Relaxed structures from a DFT study of interstitial Na at the coherent twin boundary on (111) in CdTe (F-43m)

They can include metastable forms and reference structures, such as a clean host or a free molecule. Learned potentials proposed many of the starting structures, and made any amorphous part.

A guest at one site (Cd120NaTe120, charge +1), relaxed in r2SCAN:
241
Lattice="13.9106 -8.0313 0 0 16.0625 0 0 0 37.8799" pbc="T T T"
Te 6.963 -4.019 2.817
Te 11.595 -4.016 2.821
Te 0.001 0 2.825
Te 4.637 -0.001 2.821
Te 9.275 0 2.799
Te 2.318 4.015 2.821
Te 6.95 4.012 2.817
Te 11.593 4.017 2.821
Te 0.001 8.038 2.817
Te 4.638 8.031 2.799
Te 9.276 8.03 2.821
Te 2.32 12.048 2.821
Cd 6.962 -1.339 3.737
Cd 11.591 -1.334 3.737
Cd 9.272 2.672 3.737
Cd 2.322 6.698 3.737
Cd 6.951 6.692 3.737
Cd 4.641 10.704 3.737
Cd 9.279 -5.357 3.758
Cd 2.32 -1.339 3.755
Cd 0.001 2.677 3.755
Cd 4.634 2.675 3.758
Cd 11.593 6.693 3.755
Cd 0.001 10.713 3.758
Te 9.28 -5.358 6.611
Te 2.32 -1.339 6.612
Te 6.971 -1.336 6.585
Te 11.583 -1.327 6.585
Te 0.001 2.677 6.612
Te 4.632 2.674 6.611
Te 9.27 2.663 6.585
Te 2.329 6.704 6.585
Te 6.942 6.695 6.585
Te 11.593 6.692 6.612
Te 0.001 10.715 6.611
Te 4.643 10.694 6.585
Cd 11.595 -6.694 7.548
Cd 4.654 -2.686 7.481
Cd 9.28 -2.678 7.54
Cd 2.317 1.337 7.548
Cd 6.953 1.334 7.54
Cd 11.591 1.343 7.54
Cd 9.259 5.345 7.481
Cd 0.001 5.373 7.481
Cd 4.632 5.353 7.54
Cd 2.321 9.375 7.54
Cd 6.959 9.365 7.54
Cd 0.001 13.388 7.548
Te 4.757 -2.747 10.345
Te 9.153 5.284 10.345
Te 0 5.493 10.345
Te 11.62 -6.709 10.423
Te 9.3 -2.689 10.393
Te 2.291 1.323 10.423
Te 6.932 1.322 10.393
Te 11.59 1.367 10.393
Te 4.611 5.342 10.393
Te 2.321 9.398 10.393
Te 6.979 9.353 10.393
Te 0 13.417 10.423
Cd 2.511 -1.45 11.275
Cd 0 2.899 11.275
Cd 11.4 6.581 11.275
Cd 9.279 -5.357 11.363
Cd 7.009 -1.335 11.369
Cd 11.562 -1.294 11.369
Cd 9.25 2.628 11.369
Cd 4.632 2.674 11.363
Cd 2.348 6.737 11.369
Cd 6.902 6.696 11.369
Cd 0 10.714 11.363
Cd 4.661 10.66 11.369
Na 0 0 12.301
Te 9.27 -5.352 14.193
Te 2.297 -1.326 14.172
Te 6.953 -1.339 14.197
Te 11.593 -1.341 14.197
Te 0 2.652 14.172
Te 4.641 2.679 14.193
Te 9.275 2.679 14.197
Te 2.317 6.691 14.197
Te 6.957 6.693 14.197
Te 11.613 6.705 14.172
Te 0 10.704 14.193
Te 4.635 10.71 14.197
Cd 11.583 -4.018 15.144
Cd 4.639 0.009 15.144
Cd 2.327 4.013 15.145
Cd 11.598 4.009 15.144
Cd 9.271 8.04 15.144
Cd 2.312 12.04 15.144
Cd 6.951 -4.013 15.157
Cd 9.273 0 15.158
Cd 6.959 4.018 15.157
Cd 0 8.027 15.157
Cd 4.637 8.031 15.158
Cd 0 0 15.378
Te 6.958 -4.017 17.985
Te 11.597 -4.012 17.975
Te 4.636 -0.006 17.974
Te 9.273 0 17.986
Te 2.312 4.019 17.974
Te 6.952 4.014 17.985
Te 11.586 4.019 17.974
Te -0.001 8.035 17.985
Te 4.636 8.031 17.986
Te 9.273 8.025 17.974
Te 2.323 12.05 17.975
Te -0.001 0 18.129
Cd 4.642 -2.68 18.944
Cd 9.275 -2.677 18.937
Cd 6.954 1.337 18.937
Cd 11.59 1.34 18.937
Cd -0.001 5.361 18.944
Cd 4.634 5.355 18.937
Cd 9.268 5.351 18.944
Cd 2.319 9.372 18.937
Cd 6.955 9.368 18.937
Cd 11.545 -6.666 18.971
Cd 2.364 1.366 18.971
Cd -0.001 13.332 18.971
Te 11.584 -6.688 21.793
Te 4.638 -2.678 21.771
Te 9.274 -2.678 21.767
Te 2.325 1.343 21.793
Te 6.953 1.338 21.767
Te 11.592 1.34 21.767
Te -0.001 5.356 21.771
Te 4.635 5.354 21.767
Te 9.271 5.354 21.771
Te 2.318 9.371 21.767
Te 6.956 9.37 21.767
Te -0.001 13.377 21.793
Cd 9.263 -5.348 22.736
Cd 2.322 -1.341 22.728
Cd 6.957 -1.338 22.721
Cd 11.589 -1.336 22.721
Cd -0.001 2.683 22.728
Cd 4.646 2.683 22.736
Cd 9.272 2.675 22.721
Cd 2.32 6.695 22.721
Cd 6.952 6.694 22.721
Cd 11.587 6.69 22.728
Cd -0.001 10.697 22.736
Cd 4.637 10.706 22.721
Te 9.27 -5.352 25.564
Te 2.318 -1.338 25.559
Te 6.955 -1.338 25.553
Te 11.591 -1.338 25.553
Te 0 2.678 25.559
Te 4.64 2.679 25.564
Te 9.273 2.677 25.553
Te 2.319 6.693 25.553
Te 6.954 6.693 25.553
Te 11.591 6.693 25.559
Te 0 10.705 25.564
Te 4.636 10.708 25.553
Cd 6.951 -4.013 26.511
Cd 11.591 -4.013 26.509
Cd -0.001 0 26.511
Cd 4.638 0 26.509
Cd 9.273 0 26.508
Cd 2.318 4.018 26.509
Cd 6.959 4.018 26.511
Cd 11.59 4.015 26.509
Cd -0.001 8.027 26.511
Cd 4.636 8.032 26.508
Cd 9.271 8.031 26.509
Cd 2.319 12.046 26.509
Te 11.593 -4.015 29.349
Te 4.637 0 29.349
Te 9.274 0 29.349
Te 2.318 4.017 29.349
Te 11.592 4.016 29.349
Te 4.637 8.032 29.349
Te 9.274 8.031 29.349
Te 2.319 12.047 29.349
Te 6.955 -4.015 29.351
Te 0 0 29.351
Te 6.956 4.017 29.351
Te 0 8.031 29.351
Cd 9.274 -5.354 30.291
Cd 2.319 -1.338 30.295
Cd 6.956 -1.338 30.294
Cd 11.592 -1.338 30.295
Cd 0 2.678 30.295
Cd 4.637 2.677 30.291
Cd 9.274 2.677 30.295
Cd 2.319 6.693 30.295
Cd 6.955 6.693 30.295
Cd 11.592 6.693 30.295
Cd 0 10.709 30.291
Cd 4.637 10.708 30.295
Te 9.276 -5.355 33.13
Te 2.32 -1.339 33.134
Te 6.956 -1.339 33.133
Te 11.594 -1.338 33.133
Te 0.001 2.678 33.134
Te 4.636 2.676 33.13
Te 9.274 2.678 33.133
Te 2.319 6.694 33.133
Te 6.956 6.692 33.133
Te 11.592 6.693 33.134
Te 0.001 10.711 33.13
Te 4.639 10.709 33.133
Cd 11.594 -6.693 34.073
Cd 4.638 -2.677 34.074
Cd 9.276 -2.679 34.069
Cd 2.319 1.338 34.073
Cd 6.954 1.339 34.069
Cd 11.594 1.341 34.069
Cd 0.001 5.355 34.074
Cd 4.637 5.353 34.069
Cd 9.274 5.354 34.074
Cd 2.318 9.372 34.069
Cd 6.958 9.37 34.069
Cd 0.001 13.386 34.073
Te 11.594 -6.693 36.917
Te 4.639 -2.678 36.918
Te 9.277 -2.68 36.912
Te 2.318 1.338 36.917
Te 6.953 1.338 36.912
Te 11.595 1.342 36.912
Te 0.001 5.356 36.918
Te 4.636 5.351 36.912
Te 9.274 5.353 36.918
Te 2.318 9.373 36.912
Te 6.96 9.369 36.912
Te 0.001 13.387 36.917
Cd 6.959 -4.017 37.849
Cd 9.275 0 37.834
Cd 6.954 4.014 37.849
Cd 0.001 8.035 37.849
Cd 4.638 8.031 37.834
Cd 11.595 -4.017 37.853
Cd 0.001 0 37.855
Cd 4.636 -0.001 37.853
Cd 2.318 4.015 37.853
Cd 11.594 4.017 37.853
Cd 9.277 8.031 37.853
Cd 2.319 12.049 37.853

A guest at one site (Cd120NaTe120, charge +1), relaxed in r2SCAN:
241
Lattice="13.9106 -8.0313 0 0 16.0625 0 0 0 37.8799" pbc="T T T"
Te 11.594 -4.021 2.828
Te 4.637 -0.003 2.828
Te 9.28 -0.008 2.824
Te 2.319 4.011 2.832
Te 6.954 4.01 2.828
Te 11.592 4.011 2.806
Te 0.002 8.026 2.828
Te 4.635 8.026 2.828
Te 9.268 8.023 2.824
Te 2.319 12.05 2.824
Te 6.956 12.042 2.807
Te 0 16.06 2.828
Cd 6.959 -1.348 3.744
Cd 9.28 2.672 3.744
Cd 13.908 2.677 3.744
Cd 11.589 6.683 3.744
Cd 4.64 10.709 3.744
Cd 9.268 10.703 3.744
Cd 2.319 -1.338 3.765
Cd 11.597 -1.346 3.765
Cd 0 2.672 3.763
Cd 4.637 2.672 3.763
Cd 2.319 6.688 3.763
Cd 6.951 6.686 3.765
Te 6.961 -1.357 6.592
Te 2.319 -1.336 6.618
Te 11.599 -1.347 6.618
Te 0 2.672 6.62
Te 4.637 2.672 6.62
Te 9.289 2.675 6.592
Te 13.901 2.684 6.592
Te 2.319 6.688 6.62
Te 6.95 6.685 6.618
Te 11.587 6.674 6.592
Te 4.647 10.715 6.592
Te 9.26 10.706 6.592
Cd 4.639 -2.677 7.547
Cd 9.277 -2.686 7.547
Cd 6.972 1.325 7.489
Cd 11.598 1.334 7.547
Cd 9.271 5.345 7.547
Cd 13.909 5.355 7.547
Cd 2.319 9.384 7.489
Cd 6.951 9.365 7.547
Cd 11.577 9.356 7.489
Cd 2.319 1.336 7.556
Cd 0.002 5.349 7.556
Cd 4.635 5.349 7.556
Te 4.64 -2.654 10.401
Te 9.297 -2.699 10.401
Te 7.076 1.264 10.353
Te 11.619 1.321 10.401
Te 2.319 1.364 10.431
Te 0.027 5.333 10.431
Te 4.61 5.333 10.431
Te 9.251 5.332 10.401
Te 13.908 5.378 10.401
Te 11.472 9.295 10.353
Te 6.93 9.353 10.401
Te 2.319 9.504 10.353
Cd 13.718 -5.471 11.283
Cd 4.83 2.561 11.283
Cd 2.319 6.91 11.282
Cd 6.979 -1.392 11.376
Cd 2.319 -1.339 11.37
Cd 11.597 -1.346 11.37
Cd 9.328 2.675 11.376
Cd 13.881 2.716 11.376
Cd 11.569 6.639 11.376
Cd 6.951 6.685 11.37
Cd 4.667 10.748 11.376
Cd 9.22 10.707 11.376
Na 2.319 4.011 12.309
Te 6.954 -1.342 14.205
Te 11.589 -1.341 14.2
Te 0.022 2.685 14.18
Te 4.616 2.685 14.18
Te 9.272 2.672 14.205
Te 2.319 6.663 14.18
Te 6.96 6.69 14.2
Te 11.594 6.69 14.205
Te 0.002 10.701 14.205
Te 4.636 10.701 14.205
Te 9.277 10.704 14.205
Te 2.319 14.714 14.2
Cd 11.59 -4.011 15.152
Cd 4.631 -0.012 15.152
Cd 9.27 -0.003 15.165
Cd 13.902 -0.007 15.152
Cd 6.958 4.02 15.152
Cd 11.593 4.011 15.166
Cd 4.647 8.024 15.152
Cd 9.278 8.029 15.165
Cd 2.319 12.037 15.165
Cd 6.956 12.042 15.166
Cd 0.007 16.051 15.152
Cd 2.319 4.011 15.385
Te 11.592 -4.027 17.982
Te 4.643 -0.002 17.982
Te 9.277 -0.007 17.992
Te 6.956 4.004 17.982
Te 11.593 4.01 17.993
Te 0.006 8.029 17.982
Te 4.632 8.029 17.982
Te 9.271 8.025 17.992
Te 13.906 8.029 17.982
Te 2.319 12.045 17.992
Te 6.956 12.042 17.993
Te 2.319 4.01 18.137
Cd 9.275 -2.684 18.945
Cd 11.595 1.334 18.945
Cd 9.273 5.347 18.945
Cd 6.954 9.365 18.945
Cd -0.001 13.382 18.945
Cd 4.639 13.382 18.945
Cd 13.864 -2.656 18.979
Cd 2.319 1.279 18.979
Cd 6.961 1.33 18.952
Cd 4.684 5.376 18.979
Cd 2.319 9.37 18.952
Cd 11.587 9.362 18.952
Te 9.275 -2.683 21.775
Te 13.904 -2.678 21.801
Te 2.319 1.324 21.801
Te 6.957 1.332 21.779
Te 11.593 1.332 21.775
Te 9.273 5.348 21.775
Te 4.645 5.353 21.801
Te 2.319 9.366 21.779
Te 6.955 9.364 21.775
Te 11.591 9.364 21.779
Te 0 13.381 21.775
Te 4.637 13.381 21.775
Cd 13.906 -5.363 22.737
Cd 6.956 -1.347 22.729
Cd 11.582 -1.338 22.743
Cd 4.642 2.669 22.737
Cd 9.277 2.672 22.729
Cd 13.909 2.673 22.729
Cd 2.319 6.693 22.737
Cd 6.966 6.693 22.743
Cd 11.592 6.685 22.729
Cd 4.639 10.705 22.729
Cd 9.271 10.704 22.729
Cd 2.319 14.707 22.744
Te 6.955 -1.345 25.561
Te 11.589 -1.342 25.572
Te 0 2.671 25.567
Te 4.638 2.671 25.567
Te 9.274 2.672 25.561
Te 2.319 6.688 25.567
Te 6.959 6.689 25.572
Te 11.592 6.687 25.561
Te 0 10.703 25.561
Te 4.638 10.703 25.561
Te 9.273 10.703 25.561
Te 2.319 14.715 25.572
Cd 11.59 -4.022 26.517
Cd 4.638 -0.007 26.517
Cd 9.27 -0.003 26.519
Cd 2.319 4.01 26.519
Cd 6.957 4.009 26.517
Cd 11.592 4.01 26.516
Cd 0 8.027 26.517
Cd 4.637 8.027 26.517
Cd 9.278 8.028 26.519
Cd 13.909 8.024 26.517
Cd 2.318 12.036 26.519
Cd 6.955 12.041 26.516
Te 11.592 -4.022 29.357
Te 4.638 -0.005 29.357
Te 9.273 -0.005 29.358
Te 2.319 4.01 29.359
Te 6.956 4.009 29.357
Te 11.592 4.01 29.356
Te 0.001 8.026 29.357
Te 4.636 8.026 29.357
Te 9.275 8.026 29.358
Te 2.318 12.04 29.358
Te 6.955 12.042 29.356
Te -0.001 16.057 29.357
Cd 6.955 -1.344 30.302
Cd 11.593 -1.344 30.299
Cd 0 2.672 30.303
Cd 4.637 2.672 30.303
Cd 9.274 2.672 30.302
Cd 2.319 6.688 30.303
Cd 6.955 6.687 30.299
Cd 11.592 6.687 30.302
Cd 0 10.703 30.302
Cd 4.637 10.703 30.302
Cd 9.274 10.703 30.302
Cd 2.319 14.719 30.299
Te 6.956 -1.344 33.14
Te 11.594 -1.345 33.137
Te -0.001 2.672 33.142
Te 4.637 2.672 33.142
Te 9.274 2.671 33.14
Te 2.318 6.688 33.142
Te 6.953 6.686 33.137
Te 11.591 6.688 33.14
Te 0.001 10.704 33.14
Te 4.636 10.704 33.14
Te 9.273 10.702 33.14
Te 2.318 14.721 33.137
Cd 9.276 -2.682 34.076
Cd 2.319 1.334 34.081
Cd 6.956 1.333 34.081
Cd 11.593 1.332 34.076
Cd 0.001 5.349 34.081
Cd 4.636 5.349 34.081
Cd 9.272 5.349 34.076
Cd 2.318 9.365 34.081
Cd 6.954 9.363 34.076
Cd 11.592 9.364 34.081
Cd 0.001 13.382 34.076
Cd 4.636 13.382 34.076
Te 9.278 -2.683 36.919
Te 2.318 1.335 36.924
Te 6.957 1.333 36.925
Te 11.595 1.331 36.919
Te 0.001 5.349 36.924
Te 4.636 5.349 36.924
Te 9.27 5.349 36.919
Te 2.318 9.367 36.925
Te 6.953 9.362 36.919
Te 11.591 9.364 36.925
Te 0.002 13.384 36.919
Te 4.636 13.384 36.919
Cd 11.592 4.011 37.841
Cd 6.955 12.042 37.841
Cd 11.594 -4.021 37.86
Cd 4.637 -0.003 37.86
Cd 9.277 -0.007 37.857
Cd 2.319 4.011 37.863
Cd 6.954 4.01 37.86
Cd 0.002 8.025 37.86
Cd 4.635 8.025 37.86
Cd 9.271 8.025 37.857
Cd 2.319 12.046 37.857
Cd 0 16.06 37.86
